Crystal record: Ca3F2Br4 (I4/mmm)

Ca3F2Br4 was derived from Mg3F2I4 (I4/mmm; itself a randomly generated crystal) by replacing I by Br, then replacing Mg by Ca.

The geometry is from PBE (Quantum ESPRESSO, 45 Ry cutoff) under symmetry constraints. Single-point runs followed with the hybrid HSE06@PBE (GPAW) and r2SCAN (VASP). Values from the machine-learned potential PET-MAD-S 1.6 follow a separate relaxation.

Computing times, on virtual CPUs of a shared server
Method | k-points | One run
PBE (Quantum ESPRESSO) | 5×5×5 | 96 s on 6 CPUs
r2SCAN (VASP) | 5×5×5 | not given
HSE06@PBE (GPAW) | 3×3×3 | not given
PET-MAD-S 1.6 | n/a | under 1 s on 1 CPU
One run is the wall time to compute the 9-atom cell from scratch, at fixed geometry with those k-points, plus any analysis of its bands, orbitals and charges, which differs between methods.

The formation energy's elemental references include the Br2 molecule.

data_Ca3F2Br4
_symmetry_space_group_name_H-M 'I4/mmm'
_symmetry_Int_Tables_number 139
_cell_length_a 8.504
_cell_length_b 8.504
_cell_length_c 8.622
_cell_angle_alpha 90
_cell_angle_beta 90
_cell_angle_gamma 90
loop_
_atom_site_label
_atom_site_fract_x
_atom_site_fract_y
_atom_site_fract_z
F1 0 0.5 0.25
Ca1 0 0 0.5
Ca2 0 0.5 0
Br1 0.2664 0.2664 0

Property | Method and value
Band gap (eV) | PBE gives 4.05, HSE06@PBE gives 5.31, r2SCAN gives 4.64
Formation energy (eV/atom) | PBE gives −2.600, PET-MAD-S 1.6 gives −2.827
Volume per atom (Å³) | PBE gives 34.65, PET-MAD-S 1.6 gives 33.71
Bulk modulus (GPa) | PET-MAD-S 1.6 gives 22
Harmonic-mean electron mass (m_e) | PBE gives 0.600
Harmonic-mean hole mass (m_e) | PBE gives 2.01

In PBE the gap is direct; the valence edge is mainly Br p; the conduction edge is mainly Ca s and Ca d.

At 0 K, PET-MAD-S 1.6 finds it unstable, with imaginary vibration at the zone centre (down to 28i cm⁻¹).